Relaxed crystal structures

Nd6SbO12 (R-3), relaxed in r2SCAN:
{"group": "R-3", "cell": {"a": 10.185, "c": 9.697}, "sites": [["Nd", "18f", 0.0516, 0.2606, 0.6511], ["Sb", "3a", 0, 0, 0], ["O", "18f", 0.0393, 0.226, 0.4031], ["O", "18f", 0.0425, 0.1871, 0.8921]]}

Bi6IO12 (R-3), relaxed in r2SCAN:
{"group": "R-3", "cell": {"a": 10.529, "c": 9.44}, "sites": [["Bi", "18f", 0.0448, 0.2361, 0.6554], ["I", "3a", 0, 0, 0], ["O", "18f", 0.0395, 0.1745, 0.8822], ["O", "18f", 0.0377, 0.1995, 0.3898]]}

Nd6UO12 (R-3), relaxed in r2SCAN:
{"group": "R-3", "cell": {"a": 10.316, "c": 9.784}, "sites": [["Nd", "18f", 0.0424, 0.254, 0.6434], ["U", "3a", 0, 0, 0], ["O", "18f", 0.0347, 0.2236, 0.4009], ["O", "18f", 0.0401, 0.192, 0.8916]]}
